Relaxed structures: R-3 Mo3Te4(01-12) on Pmn21 AgCd2GaS4(100)

2 cells of Mo3Te4(01-12) on 3 of AgCd2GaS4(100), with [01-1-1] along [010]; the film is strained by −3.0% and −3.5% in the plane and +3.3% along its normal. The learned potential PET-MAD placed the film on the substrate, for up to three pairs of terminations. DFT then relaxed up to 6 Å on each side of the interface, with the rest of the substrate held and the rest of the film rigid, and the same atoms of each slab alone.

The interface (18 Ag, 36 Cd, 18 Ga, 36 Mo, 72 S and 48 Te atoms), relaxed in r2SCAN+rVV10:
228
Lattice="0 6.9023 0 -19.8274 0 0 0 0 53.76" pbc="T T F"
S -17.567 1.436 6.947
S -10.958 1.436 6.947
S -4.349 1.436 6.947
S -13.917 5.937 7.043
S -7.308 5.937 7.043
S -0.699 5.937 7.043
Ga -19.545 0.88 7.674
Ga -12.935 0.88 7.674
Ga -6.326 0.88 7.674
Ag -16.299 6.31 7.655
Ag -9.69 6.31 7.655
Ag -3.08 6.31 7.655
Cd -16.528 2.227 9.099
S -13.964 2.232 9.126
Cd -9.919 2.227 9.099
S -7.355 2.232 9.126
Cd -3.31 2.227 9.099
S -0.746 2.232 9.126
Cd -19.796 4.655 9.076
Cd -13.187 4.655 9.076
Cd -6.578 4.655 9.076
S -17.255 4.667 9.329
S -10.646 4.667 9.329
S -4.037 4.667 9.329
S -17.244 0.946 11.196
S -10.635 0.946 11.196
S -4.026 0.946 11.196
S -14.228 5.622 11.199
S -7.619 5.622 11.199
S -1.01 5.622 11.199
Ga -16.508 5.684 11.223
Ga -9.899 5.684 11.223
Ga -3.289 5.684 11.223
Ag -19.781 1.029 11.288
Ag -13.172 1.029 11.288
Ag -6.563 1.029 11.288
S -17.26 4.667 13.114
S -10.651 4.667 13.114
S -4.042 4.667 13.114
Cd -16.492 2.244 13.229
Cd -9.883 2.244 13.229
Cd -3.274 2.244 13.229
Cd -19.797 4.659 13.274
Cd -13.188 4.659 13.274
Cd -6.579 4.659 13.274
S -13.955 2.236 13.389
S -7.346 2.236 13.389
S -0.737 2.236 13.389
Ga -19.816 1.214 15.285
S -17.541 1.226 15.285
Ga -13.207 1.214 15.285
S -10.932 1.226 15.285
Ga -6.598 1.214 15.285
S -4.323 1.226 15.285
Ag -16.515 5.79 15.285
Ag -9.906 5.79 15.285
Ag -3.297 5.79 15.285
S -13.981 5.974 15.285
S -7.372 5.974 15.285
S -0.762 5.974 15.285
S -13.955 2.236 17.182
S -7.346 2.236 17.182
S -0.737 2.236 17.182
Cd -16.492 2.244 17.342
Cd -9.883 2.244 17.342
Cd -3.274 2.244 17.342
Cd -19.797 4.659 17.297
Cd -13.188 4.659 17.297
Cd -6.579 4.659 17.297
S -17.26 4.667 17.457
S -10.651 4.667 17.457
S -4.042 4.667 17.457
S -17.285 0.928 19.353
S -10.676 0.928 19.353
S -4.067 0.928 19.353
Ag -19.82 1.112 19.353
Ag -13.21 1.112 19.353
Ag -6.601 1.112 19.353
Ga -16.511 5.688 19.353
S -14.236 5.676 19.353
Ga -9.902 5.688 19.353
S -7.627 5.676 19.353
Ga -3.293 5.688 19.353
S -1.018 5.676 19.353
S -17.26 4.667 21.249
S -10.651 4.667 21.249
S -4.042 4.667 21.249
Cd -16.492 2.244 21.364
Cd -9.883 2.244 21.364
Cd -3.274 2.244 21.364
Cd -19.797 4.659 21.409
Cd -13.188 4.659 21.409
Cd -6.579 4.659 21.409
S -13.955 2.236 21.524
S -7.346 2.236 21.524
S -0.737 2.236 21.524
Ga -19.816 1.214 23.421
S -17.541 1.226 23.421
Ga -13.207 1.214 23.421
S -10.932 1.226 23.421
Ga -6.598 1.214 23.421
S -4.323 1.226 23.421
Ag -16.515 5.79 23.421
Ag -9.906 5.79 23.421
Ag -3.297 5.79 23.421
S -13.981 5.974 23.421
S -7.372 5.974 23.421
S -0.762 5.974 23.421
S -7.411 2.175 25.333
S -0.738 2.31 25.284
S -13.873 2.14 25.402
Cd -3.278 2.313 25.422
Cd -13.202 4.603 25.385
Cd -6.72 4.643 25.448
Cd -19.67 4.69 25.398
S -4.159 4.676 25.397
Cd -16.399 2.238 25.46
Cd -9.982 2.038 25.598
S -10.644 4.51 25.58
S -17.177 4.675 25.677
Ga -3.26 5.757 27.179
S -0.979 5.806 27.349
S -3.997 0.981 27.443
S -17.225 0.999 27.505
Ag -6.627 1.056 27.46
Ag -19.82 1.257 27.498
S -10.784 0.648 27.593
S -14.219 5.434 27.58
Ga -9.973 5.389 27.569
S -7.682 5.532 27.622
Ga -16.52 5.723 27.621
Ag -13.269 0.718 28.438
S -3.97 4.472 28.844
Cd -6.348 3.801 28.868
Cd -2.506 2.304 29.019
Cd -13.386 3.544 29.012
S -10.805 4.077 29.312
Cd -9.421 1.941 29.353
Cd -17.057 2.487 29.629
Cd -19.777 5.109 29.583
S -17.235 5.044 29.652
S -7.059 1.714 29.847
S -0.062 2.567 29.77
S -14.694 1.762 30.328
Te -11.651 0.656 31.148
Te -1.969 6.744 31.133
Te -3.304 3.611 31.68
Te -13.292 4.702 31.722
Mo -0.913 2.194 32.227
Mo -10.978 3.18 32.166
Mo -13.308 2.149 32.678
Te -18.374 1.047 32.976
Te -8.636 1.967 32.955
Mo -3.248 1.279 33.075
Te -19.581 4.503 33.215
Te -9.779 5.34 33.371
Mo -11.101 0.923 33.743
Mo -1.048 0.052 33.786
Mo -2.238 3.615 34.129
Mo -12.358 4.351 34.192
Te -13.725 6.871 34.323
Te -3.628 6.025 34.633
Te -4.865 2.684 34.693
Te -14.97 3.297 34.668
Mo -0.074 2.3 34.892
Mo -10.172 3.082 34.892
Mo -2.504 1.404 35.626
Mo -12.649 2.139 35.572
Te -16.561 6.826 36.173
Te -6.741 6.824 36.161
Te -10.417 0.716 36.339
Te -0.301 6.895 36.419
Te -17.979 3.617 36.534
Te -7.953 3.69 36.538
Te -1.62 3.72 36.74
Te -11.635 4.399 36.819
Mo -15.688 2.208 37.314
Mo -5.775 2.208 37.314
Mo -18.112 1.288 37.972
Mo -8.198 1.288 37.972
Te -13.359 1.027 38.286
Te -3.445 1.027 38.286
Te -14.69 4.495 38.38
Te -4.776 4.495 38.38
Mo -15.928 0.05 38.83
Mo -6.014 0.05 38.83
Mo -17.218 3.566 39.169
Mo -7.304 3.566 39.169
Te -18.457 6.024 39.618
Te -8.543 6.024 39.618
Te -19.785 2.594 39.713
Te -9.872 2.594 39.713
Mo -15.037 2.325 40.03
Mo -5.124 2.325 40.03
Mo -17.463 1.408 40.684
Mo -7.549 1.408 40.684
Te -11.611 6.498 41.173
Te -1.697 6.498 41.173
Te -15.253 6.846 41.454
Te -5.339 6.846 41.454
Te -12.912 3.359 41.555
Te -2.999 3.359 41.555
Te -16.554 3.68 41.844
Te -6.64 3.68 41.844
Mo -10.704 1.87 42.352
Mo -0.79 1.87 42.352
Mo -13.145 0.981 42.962
Mo -3.232 0.981 42.962
Te -18.286 0.677 43.341
Te -8.372 0.677 43.341
Te -19.603 4.177 43.473
Te -9.689 4.177 43.473
Mo -11.02 6.605 43.864
Mo -1.106 6.605 43.864
Mo -12.268 3.208 44.202
Mo -2.355 3.208 44.202
Te -13.583 5.67 44.659
Te -3.669 5.67 44.659
Te -14.778 2.166 44.81
Te -4.864 2.166 44.81
Mo -10.111 1.991 45.038
Mo -0.197 1.991 45.038
Mo -12.417 1.037 45.666
Mo -2.503 1.037 45.666
Te -10.179 6.603 46.514
Te -0.265 6.603 46.514
Te -11.6 3.309 46.908
Te -1.687 3.309 46.908

The strained slab of R-3 Mo3Te4(01-12) alone (36 Mo and 48 Te atoms), relaxed in r2SCAN+rVV10:
84
Lattice="0 6.9023 0 -19.8274 0 0 0 0 30.24" pbc="T T F"
Te -11.87 0.326 7.237
Te -1.955 0.321 7.237
Te -12.928 3.962 7.509
Te -3.013 3.958 7.509
Mo -10.814 2.559 8.447
Mo -0.9 2.554 8.447
Mo -13.229 1.718 9.089
Mo -3.314 1.713 9.089
Te -18.454 1.341 9.23
Te -8.542 1.345 9.229
Te -19.638 4.838 9.439
Te -9.725 4.842 9.44
Mo -11.087 0.373 9.901
Mo -1.172 0.369 9.902
Mo -2.367 3.947 10.226
Mo -12.282 3.95 10.227
Te -13.682 6.392 10.537
Te -3.767 6.389 10.538
Te -14.889 3.011 10.782
Te -4.974 3.007 10.781
Mo -10.128 2.602 11.087
Mo -0.214 2.598 11.088
Mo -12.587 1.733 11.741
Mo -2.673 1.73 11.741
Te -16.636 6.842 12.291
Te -6.723 6.842 12.291
Te -10.366 0.266 12.517
Te -0.452 0.262 12.518
Te -17.983 3.666 12.675
Te -8.069 3.666 12.674
Te -11.676 4.033 12.87
Te -1.762 4.03 12.869
Mo -15.73 2.216 13.44
Mo -5.816 2.216 13.44
Mo -18.153 1.296 14.098
Mo -8.239 1.296 14.098
Te -13.4 1.035 14.412
Te -3.487 1.035 14.412
Te -14.731 4.503 14.506
Te -4.817 4.503 14.506
Mo -15.969 0.058 14.956
Mo -6.056 0.058 14.956
Mo -17.26 3.574 15.294
Mo -7.346 3.574 15.294
Te -18.499 6.032 15.744
Te -8.585 6.032 15.744
Te -9.913 2.602 15.839
Te 0 2.602 15.839
Mo -15.079 2.333 16.156
Mo -5.165 2.333 16.156
Mo -17.504 1.416 16.81
Mo -7.59 1.416 16.81
Te -11.652 6.507 17.299
Te -1.739 6.507 17.299
Te -15.295 6.854 17.579
Te -5.381 6.854 17.579
Te -12.954 3.367 17.681
Te -3.04 3.367 17.681
Te -16.595 3.688 17.97
Te -6.682 3.688 17.97
Mo -10.745 1.878 18.478
Mo -0.832 1.878 18.478
Mo -13.187 0.989 19.088
Mo -3.273 0.989 19.088
Te -18.327 0.685 19.467
Te -8.414 0.685 19.467
Te -19.644 4.186 19.599
Te -9.731 4.186 19.599
Mo -11.061 6.613 19.99
Mo -1.148 6.613 19.99
Mo -12.31 3.216 20.328
Mo -2.396 3.216 20.328
Te -13.624 5.678 20.785
Te -3.71 5.678 20.785
Te -14.819 2.174 20.936
Te -4.906 2.174 20.936
Mo -10.153 1.999 21.163
Mo -0.239 1.999 21.163
Mo -12.458 1.045 21.792
Mo -2.544 1.045 21.792
Te -10.22 6.611 22.64
Te -0.307 6.611 22.64
Te -11.642 3.317 23.033
Te -1.728 3.317 23.033

The interface (18 Ag, 36 Cd, 18 Ga, 36 Mo, 72 S and 48 Te atoms), relaxed in r2SCAN+rVV10:
228
Lattice="0 6.9023 0 -19.8274 0 0 0 0 53.76" pbc="T T F"
S -17.143 4.896 6.815
S -10.534 4.896 6.815
S -3.925 4.896 6.815
S -13.887 2.275 7.374
S -7.278 2.275 7.374
S -0.669 2.275 7.374
Cd -16.291 2.828 7.744
Cd -9.682 2.828 7.744
Cd -3.073 2.828 7.744
Cd -19.367 4.504 7.67
Cd -12.758 4.504 7.67
Cd -6.149 4.504 7.67
Ag -16.594 5.634 9.16
Ag -9.984 5.634 9.16
Ag -3.375 5.634 9.16
Ga -19.783 1.249 9.256
S -17.486 1.209 9.253
Ga -13.174 1.249 9.256
S -10.877 1.209 9.253
Ga -6.564 1.249 9.256
S -4.268 1.209 9.253
S -13.99 6.006 9.267
S -7.381 6.006 9.267
S -0.772 6.006 9.267
S -13.935 2.262 11.171
S -7.326 2.262 11.171
S -0.717 2.262 11.171
Cd -16.478 2.215 11.332
Cd -9.868 2.215 11.332
Cd -3.259 2.215 11.332
Cd -19.794 4.694 11.274
Cd -13.184 4.694 11.274
Cd -6.575 4.694 11.274
S -17.246 4.654 11.43
S -10.637 4.654 11.43
S -4.028 4.654 11.43
S -17.285 0.928 13.332
S -10.676 0.928 13.332
S -4.067 0.928 13.332
Ag -19.82 1.112 13.332
Ag -13.21 1.112 13.332
Ag -6.601 1.112 13.332
Ga -16.511 5.688 13.332
S -14.236 5.676 13.332
Ga -9.902 5.688 13.332
S -7.627 5.676 13.332
Ga -3.293 5.688 13.332
S -1.018 5.676 13.332
S -17.26 4.667 15.228
S -10.651 4.667 15.228
S -4.042 4.667 15.228
Cd -16.492 2.244 15.343
Cd -9.883 2.244 15.343
Cd -3.274 2.244 15.343
Cd -19.797 4.659 15.388
Cd -13.188 4.659 15.388
Cd -6.579 4.659 15.388
S -13.955 2.236 15.503
S -7.346 2.236 15.503
S -0.737 2.236 15.503
Ga -19.816 1.214 17.399
S -17.541 1.226 17.399
Ga -13.207 1.214 17.399
S -10.932 1.226 17.399
Ga -6.598 1.214 17.399
S -4.323 1.226 17.399
Ag -16.515 5.79 17.399
Ag -9.906 5.79 17.399
Ag -3.297 5.79 17.399
S -13.981 5.974 17.399
S -7.372 5.974 17.399
S -0.762 5.974 17.399
S -13.955 2.236 19.296
S -7.346 2.236 19.296
S -0.737 2.236 19.296
Cd -19.797 4.659 19.411
Cd -13.188 4.659 19.411
Cd -6.579 4.659 19.411
Cd -16.492 2.244 19.456
Cd -9.883 2.244 19.456
Cd -3.274 2.244 19.456
S -17.26 4.667 19.571
S -10.651 4.667 19.571
S -4.042 4.667 19.571
S -17.285 0.928 21.467
S -10.676 0.928 21.467
S -4.067 0.928 21.467
Ag -19.82 1.112 21.467
Ag -13.21 1.112 21.467
Ag -6.601 1.112 21.467
Ga -16.511 5.688 21.467
S -14.236 5.676 21.467
Ga -9.902 5.688 21.467
S -7.627 5.676 21.467
Ga -3.293 5.688 21.467
S -1.018 5.676 21.467
S -17.26 4.667 23.363
S -10.651 4.667 23.363
S -4.042 4.667 23.363
Cd -16.492 2.244 23.479
Cd -9.883 2.244 23.479
Cd -3.274 2.244 23.479
Cd -19.797 4.659 23.523
Cd -13.188 4.659 23.523
Cd -6.579 4.659 23.523
S -13.955 2.236 23.639
S -7.346 2.236 23.639
S -0.737 2.236 23.639
Ga -19.789 1.142 25.471
S -17.516 1.152 25.53
Ga -13.208 1.212 25.541
Ag -16.375 5.773 25.486
Ag -9.956 5.904 25.481
Ag -3.326 5.904 25.468
S -0.792 5.923 25.502
S -7.4 6.055 25.51
Ga -6.615 1.295 25.57
S -4.33 1.325 25.579
S -10.939 1.353 25.564
S -13.869 5.923 25.614
S -0.665 2.105 27.395
S -14.001 2.191 27.437
S -7.395 2.374 27.432
Cd -19.67 4.523 27.386
S -4.24 4.678 27.532
Cd -3.203 2.372 27.622
S -17.162 4.493 27.586
Cd -6.774 4.847 27.634
Cd -16.519 2.02 27.703
Cd -9.937 2.413 27.655
S -10.651 4.844 27.724
Cd -13.22 4.627 27.767
Ga -3.107 6.069 28.826
Ag -19.586 0.445 29.086
Ag -13.415 0.399 29.166
Ga -9.828 6.223 29.325
S -1.183 5.205 29.375
S -11.052 1.182 29.512
Ag -6.288 1.284 29.502
Ga -16.419 5.408 29.527
S -3.789 1.053 29.673
S -7.603 6.041 29.696
S -17.149 0.638 29.785
S -14.273 5.164 30.025
Te -8.509 2.7 31.216
Te -18.215 3.707 31.208
Te -10.248 5.717 31.92
Te -0.183 6.894 31.887
Mo -7.761 0.26 32.27
Mo -17.369 1.316 32.328
Te -5.367 1.475 32.913
Mo -10.011 1.315 33.056
Mo -19.664 2.335 33.087
Te -14.995 2.45 33.059
Te -16.188 5.944 33.333
Te -6.491 5.013 33.409
Mo -7.78 2.542 33.81
Mo -17.454 3.473 33.887
Mo -18.679 6.808 34.198
Mo -9.01 6 34.34
Te -10.349 3.521 34.563
Te -0.24 4.424 34.732
Te -1.504 0.943 34.789
Te -11.626 0.122 34.915
Mo -6.801 0.379 34.955
Mo -16.519 1.229 34.986
Mo -9.258 1.331 35.725
Mo -18.965 2.123 35.695
Te -13.195 3.595 36.299
Te -3.374 3.614 36.295
Te -7.015 2.739 36.403
Te -16.768 3.519 36.539
Te -4.583 6.745 36.648
Te -14.626 6.808 36.67
Te -18.084 6.711 36.816
Te -8.22 5.968 36.938
Mo -12.316 1.315 37.441
Mo -2.402 1.315 37.441
Mo -14.739 2.235 38.099
Mo -4.826 2.235 38.099
Te -9.986 2.496 38.413
Te -0.073 2.496 38.413
Te -11.317 5.931 38.507
Te -1.404 5.931 38.507
Mo -12.555 3.473 38.957
Mo -2.642 3.473 38.957
Mo -13.846 6.859 39.295
Mo -3.932 6.859 39.295
Te -15.085 4.402 39.745
Te -5.171 4.402 39.745
Te -16.413 0.929 39.84
Te -6.499 0.929 39.84
Mo -11.665 1.198 40.157
Mo -1.751 1.198 40.157
Mo -14.09 2.115 40.811
Mo -4.177 2.115 40.811
Te -18.152 3.927 41.3
Te -8.238 3.927 41.3
Te -11.881 3.579 41.58
Te -1.967 3.579 41.58
Te -19.454 0.164 41.682
Te -9.54 0.164 41.682
Te -13.181 6.746 41.971
Te -3.268 6.746 41.971
Mo -17.245 1.653 42.479
Mo -7.331 1.653 42.479
Mo -19.687 2.542 43.089
Mo -9.773 2.542 43.089
Te -14.913 2.846 43.468
Te -5 2.846 43.468
Te -16.231 6.248 43.599
Te -6.317 6.248 43.599
Mo -17.561 3.82 43.991
Mo -7.647 3.82 43.991
Mo -18.81 0.315 44.329
Mo -8.896 0.315 44.329
Te -10.21 4.755 44.786
Te -0.297 4.755 44.786
Te -11.406 1.357 44.937
Te -1.492 1.357 44.937
Mo -16.652 1.532 45.164
Mo -6.739 1.532 45.164
Mo -18.958 2.486 45.793
Mo -9.044 2.486 45.793
Te -16.72 3.822 46.641
Te -6.806 3.822 46.641
Te -18.142 0.214 47.034
Te -8.228 0.214 47.034
